Relaxed surfaces of SnIn3Pt2 (Pn-3m)

Miller indices refer to the conventional cell with roughly a = 6.4 Å. A slab's termination, or an adsorbate's site, needn't be the most stable one. Unless it was free, the lattice is the bulk crystal's, which may come from another functional.

A (111) slab with C added as an adsorbate (1 C, 18 In, 12 Pt and 6 Sn atoms), relaxed in r2SCAN with the first 20 atoms held:
37
Lattice="9.0577 0 0 4.5289 7.8442 0 0 0 23.5845" pbc="T T F"
Sn 0 0 5.883
In 6.819 3.937 5.978
In 11.296 3.937 5.978
In 9.058 7.814 5.978
Pt 2.263 1.307 6.865
Pt 6.794 1.307 6.865
Pt 4.529 5.231 6.865
Pt 9.058 5.229 6.973
Sn 4.529 2.615 7.722
In 9.058 2.573 7.754
In 6.757 6.558 7.754
In 11.358 6.558 7.754
In 2.275 1.314 9.613
In 6.782 1.314 9.613
In 4.529 5.217 9.613
Sn 9.058 5.229 9.67
Pt 4.529 2.615 10.542
Pt 9.058 2.615 10.542
Pt 6.793 6.537 10.542
Pt 11.322 6.537 10.542
In 4.532 0.012 11.47
In 2.276 3.919 11.47
In 6.784 3.916 11.479
Sn 13.57 7.835 11.462
In 9.151 2.531 13.316
In 11.273 6.509 13.305
In 6.767 6.659 13.316
Sn 4.397 2.539 13.379
Pt 7.291 4.21 14.197
Pt 11.282 3.916 14.275
Pt 9.033 7.813 14.275
Pt 13.523 7.807 14.262
C 5.785 3.34 15.016
In 6.748 1.228 15.326
In 2.187 1.263 15.293
In 4.437 5.23 15.326
Sn 9.341 5.393 15.501

A (111) slab with C added as an adsorbate (1 C, 18 In, 12 Pt and 6 Sn atoms), relaxed in r2SCAN with the first 20 atoms held:
37
Lattice="9.0577 0 0 4.5289 7.8442 0 0 0 23.5845" pbc="T T F"
Sn 0 0 5.883
In 6.819 3.937 5.978
In 11.296 3.937 5.978
In 9.058 7.814 5.978
Pt 2.263 1.307 6.865
Pt 6.794 1.307 6.865
Pt 4.529 5.231 6.865
Pt 9.058 5.229 6.973
Sn 4.529 2.615 7.722
In 9.058 2.573 7.754
In 6.757 6.558 7.754
In 11.358 6.558 7.754
In 2.275 1.314 9.613
In 6.782 1.314 9.613
In 4.529 5.217 9.613
Sn 9.058 5.229 9.67
Pt 4.529 2.615 10.542
Pt 9.058 2.615 10.542
Pt 6.793 6.537 10.542
Pt 11.322 6.537 10.542
Sn 9.054 0.002 11.338
In 4.521 0.011 11.488
In 2.293 3.906 11.5
In 6.78 3.924 11.488
Sn 4.524 2.618 13.325
In 6.9 6.475 13.346
In 9.141 2.746 13.358
In 11.25 6.399 13.358
Pt 8.796 0.151 13.992
Pt 6.826 3.9 14.255
Pt 9.093 7.827 14.255
Pt 2.344 3.876 14.372
In 6.687 1.369 15.202
C 5.587 7.233 15.176
Sn 9.087 5.212 15.317
In 2.368 1.27 15.411
In 4.613 5.159 15.411

A (111) slab with C added as an adsorbate (1 C, 18 In, 12 Pt and 6 Sn atoms), relaxed in r2SCAN with the first 20 atoms held:
37
Lattice="9.0577 0 0 4.5289 7.8442 0 0 0 23.5845" pbc="T T F"
Sn 0 0 5.883
In 6.819 3.937 5.978
In 11.296 3.937 5.978
In 9.058 7.814 5.978
Pt 2.263 1.307 6.865
Pt 6.794 1.307 6.865
Pt 4.529 5.231 6.865
Pt 9.058 5.229 6.973
Sn 4.529 2.615 7.722
In 9.058 2.573 7.754
In 6.757 6.558 7.754
In 11.358 6.558 7.754
In 2.275 1.314 9.613
In 6.782 1.314 9.613
In 4.529 5.217 9.613
Sn 9.058 5.229 9.67
Pt 4.529 2.615 10.542
Pt 9.058 2.615 10.542
Pt 6.793 6.537 10.542
Pt 11.322 6.537 10.542
Sn 9.008 0.029 11.427
In 4.542 0.005 11.503
In 2.307 3.897 11.48
In 6.796 3.908 11.503
In 6.647 6.621 13.194
Sn 4.708 2.511 13.433
In 9.174 2.678 13.356
In 11.326 6.405 13.356
Pt 9.018 0.023 14.17
Pt 2.493 3.79 14.255
Pt 7.032 4.121 14.309
Pt 9.005 7.538 14.309
C 8.236 5.704 14.654
In 6.817 1.294 15.061
In 2.273 1.205 15.236
In 4.622 5.273 15.236
Sn 9.746 4.832 15.966

A (111) slab with C added as an adsorbate (1 C, 18 In, 12 Pt and 6 Sn atoms), relaxed in r2SCAN with the first 20 atoms held:
37
Lattice="9.0577 0 0 4.5289 7.8442 0 0 0 23.5845" pbc="T T F"
Sn 0 0 5.883
In 6.819 3.937 5.978
In 11.296 3.937 5.978
In 9.058 7.814 5.978
Pt 2.263 1.307 6.865
Pt 6.794 1.307 6.865
Pt 4.529 5.231 6.865
Pt 9.058 5.229 6.973
Sn 4.529 2.615 7.722
In 9.058 2.573 7.754
In 6.757 6.558 7.754
In 11.358 6.558 7.754
In 2.275 1.314 9.613
In 6.782 1.314 9.613
In 4.529 5.217 9.613
Sn 9.058 5.229 9.67
Pt 4.529 2.615 10.542
Pt 9.058 2.615 10.542
Pt 6.793 6.537 10.542
Pt 11.322 6.537 10.542
Sn 0 0 11.216
In 4.529 0.031 11.517
In 2.292 3.906 11.517
In 6.766 3.906 11.517
In 9.058 2.702 13.339
In 6.869 6.493 13.339
In 11.246 6.493 13.339
Sn 4.529 2.615 13.423
Pt 0 0 13.852
Pt 4.529 0.017 14.325
Pt 2.279 3.914 14.325
Pt 6.778 3.914 14.325
Sn 9.058 5.229 15.283
In 2.19 1.264 15.395
In 6.868 1.264 15.395
In 4.529 5.316 15.395
C 0 0 15.764

A (111) slab (18 In, 12 Pt and 6 Sn atoms), relaxed in r2SCAN with the first 20 atoms held:
36
Lattice="9.0577 0 0 4.5289 7.8442 0 0 0 23.5845" pbc="T T F"
Sn 0 0 5.883
In 6.819 3.937 5.978
In 11.296 3.937 5.978
In 9.058 7.814 5.978
Pt 2.263 1.307 6.865
Pt 6.794 1.307 6.865
Pt 4.529 5.231 6.865
Pt 9.058 5.229 6.973
Sn 4.529 2.615 7.722
In 9.058 2.573 7.754
In 6.757 6.558 7.754
In 11.358 6.558 7.754
In 2.275 1.314 9.613
In 6.782 1.314 9.613
In 4.529 5.217 9.613
Sn 9.058 5.229 9.67
Pt 4.529 2.615 10.542
Pt 9.058 2.615 10.542
Pt 6.793 6.537 10.542
Pt 11.322 6.537 10.542
Sn 0.001 0 11.45
In 4.529 0.025 11.484
In 2.286 3.91 11.484
In 6.773 3.91 11.483
In 9.059 2.669 13.331
In 6.841 6.511 13.331
In 11.279 6.512 13.331
Sn 4.529 2.615 13.356
Pt 0.002 0.001 14.145
Pt 4.531 0.003 14.253
Pt 2.268 3.922 14.253
Pt 6.793 3.922 14.252
In 2.233 1.289 15.196
In 6.829 1.289 15.194
In 4.531 5.269 15.194
Sn 9.058 5.23 15.272

A (111) slab with CH3 added as an adsorbate (1 C, 3 H, 18 In, 12 Pt and 6 Sn atoms), relaxed in r2SCAN with the first 20 atoms held:
40
Lattice="9.0577 0 0 4.5289 7.8442 0 0 0 23.5845" pbc="T T F"
Sn 0 0 5.883
In 6.819 3.937 5.978
In 11.296 3.937 5.978
In 9.058 7.814 5.978
Pt 2.263 1.307 6.865
Pt 6.794 1.307 6.865
Pt 4.529 5.231 6.865
Pt 9.058 5.229 6.973
Sn 4.529 2.615 7.722
In 9.058 2.573 7.754
In 6.757 6.558 7.754
In 11.358 6.558 7.754
In 2.275 1.314 9.613
In 6.782 1.314 9.613
In 4.529 5.217 9.613
Sn 9.058 5.229 9.67
Pt 4.529 2.615 10.542
Pt 9.058 2.615 10.542
Pt 6.793 6.537 10.542
Pt 11.322 6.537 10.542
Sn 0 0 11.439
In 4.529 0.022 11.465
In 2.283 3.911 11.465
In 6.774 3.911 11.465
In 9.058 2.647 13.337
In 6.822 6.521 13.337
In 11.295 6.521 13.337
Sn 4.529 2.615 13.352
Pt 0.001 0 14.15
Pt 4.53 0.009 14.213
Pt 2.272 3.918 14.214
Pt 6.786 3.918 14.213
In 2.246 1.297 15.209
In 6.813 1.296 15.209
Sn 9.058 5.23 15.191
In 4.529 5.252 15.209
C 9.055 5.231 17.366
H 9.053 4.201 17.717
H 8.165 5.749 17.717
H 9.95 5.744 17.713

A (111) slab with CH3 added as an adsorbate (1 C, 3 H, 18 In, 12 Pt and 6 Sn atoms), relaxed in r2SCAN with the first 20 atoms held:
40
Lattice="9.0577 0 0 4.5289 7.8442 0 0 0 23.5845" pbc="T T F"
Sn 0 0 5.883
In 6.819 3.937 5.978
In 11.296 3.937 5.978
In 9.058 7.814 5.978
Pt 2.263 1.307 6.865
Pt 6.794 1.307 6.865
Pt 4.529 5.231 6.865
Pt 9.058 5.229 6.973
Sn 4.529 2.615 7.722
In 9.058 2.573 7.754
In 6.757 6.558 7.754
In 11.358 6.558 7.754
In 2.275 1.314 9.613
In 6.782 1.314 9.613
In 4.529 5.217 9.613
Sn 9.058 5.229 9.67
Pt 4.529 2.615 10.542
Pt 9.058 2.615 10.542
Pt 6.793 6.537 10.542
Pt 11.322 6.537 10.542
Sn 0.009 0.005 11.404
In 4.53 0.025 11.448
In 2.286 3.91 11.448
In 6.775 3.911 11.488
In 9.078 2.655 13.342
In 6.839 6.534 13.342
In 11.279 6.512 13.318
Sn 4.5 2.598 13.368
Pt 13.585 7.843 14.09
Pt 4.533 0 14.195
Pt 2.266 3.926 14.195
Pt 6.785 3.918 14.243
In 6.827 1.279 15.13
In 4.521 5.273 15.13
Sn 9.073 5.238 15.247
In 2.219 1.281 15.258
C 2.29 1.322 17.436
H 3.193 1.843 17.749
H 2.303 0.299 17.808
H 1.411 1.845 17.808
